Relaxed surfaces of GeO2 (Pa-3)

Miller indices refer to the conventional cell with roughly a = 4.7 Å. A slab's termination, or an adsorbate's site, needn't be the most stable one. Unless it was free, the lattice is the bulk crystal's, which may come from another functional.

A (111) slab (32 Ge and 64 O atoms), relaxed in r2SCAN:
96
Lattice="6.638 0 0 0 11.4974 0 0 0 23.8928" pbc="T T F"
O 1.727 6.487 6.539
O 3.163 3.875 6.582
O 5.982 7.643 6.741
O 1.232 9.572 6.698
O 4.05 1.055 6.774
O 1.327 1.571 6.8
O 3.981 9.554 7.137
O 6.403 3.757 7.195
Ge 2.879 2.269 7.315
Ge 0.972 7.896 7.295
O 4.228 6.06 7.366
Ge 2.572 5.291 7.493
O 6.267 0.101 7.604
Ge 6.635 2.04 7.915
Ge 4.706 8.058 7.882
Ge 4.447 11.134 7.863
Ge 1.182 10.716 7.992
Ge 5.44 4.904 8.07
O 2.709 11.467 8.631
O 2.127 3.143 8.699
O 5.064 2.284 8.755
O 1.85 8.16 8.788
O 6.418 6.102 8.883
O 5.624 9.102 8.971
O 2.165 5.599 9.189
O 0.664 1.443 9.61
O 4.449 4.48 9.552
O 4.172 7.333 9.615
O 0.885 10.277 9.73
O 4.874 11.378 9.686
O 0.094 3.896 10.322
Ge 1.695 2.874 10.446
Ge 4.974 2.848 10.472
Ge 3.407 5.815 10.456
Ge 1.664 8.628 10.514
O 3.298 9.587 10.498
O 3.303 1.886 10.569
Ge 6.597 5.818 10.643
Ge 5.046 8.664 10.625
Ge 3.277 11.487 10.633
Ge 6.569 0.048 10.671
O 0.057 7.701 10.815
O 2.698 4.258 11.357
O 2.315 7.039 11.412
O 5.597 1.36 11.516
O 4.984 6.028 11.547
O 1.656 0.224 11.567
O 5.992 9.984 11.603
O 1.049 2.528 12.209
O 4.952 3.677 12.163
O 0.639 5.417 12.311
O 4.363 8.246 12.385
O 1.675 9.318 12.372
O 3.982 11.162 12.372
O 3.303 1.966 13.119
Ge 3.293 3.82 13.112
Ge 6.609 3.772 13.155
Ge 1.673 6.734 13.241
Ge 3.385 9.591 13.228
Ge 1.657 1.045 13.302
Ge 4.991 1.064 13.335
Ge 0.055 9.651 13.331
O 0.038 0.038 13.446
O 3.307 5.754 13.419
Ge 4.998 6.701 13.37
O 0.042 7.683 13.405
O 1.612 3.954 14.044
O 5.914 2.421 14.058
O 5.715 5.082 14.222
O 2.602 8.085 14.249
O 2.463 10.844 14.216
O 5.034 9.724 14.273
O 4.434 0.656 15.007
O 1.494 1.51 15.024
O 3.715 3.721 15.031
O 1.274 6.17 15.098
O 4.86 7.27 15.118
O 0.54 9.646 15.297
Ge 2.169 4.59 15.674
Ge 5.109 4.59 15.939
Ge 3.204 7.506 15.921
Ge 2.035 10.439 15.897
Ge 5.395 9.894 16.099
O 3.493 9.413 16.336
Ge 5.058 1.452 16.432
Ge 0.162 7.155 16.439
O 3.47 5.667 16.462
Ge 2.148 1.786 16.601
O 5.775 3.062 16.614
O 1.669 3.476 16.931
O 6.158 5.618 16.979
O 1.765 7.716 17.005
O 5.687 11.367 17.041
O 5.791 8.469 17.109
O 1.771 0.09 17.158
O 3.669 1.811 17.429
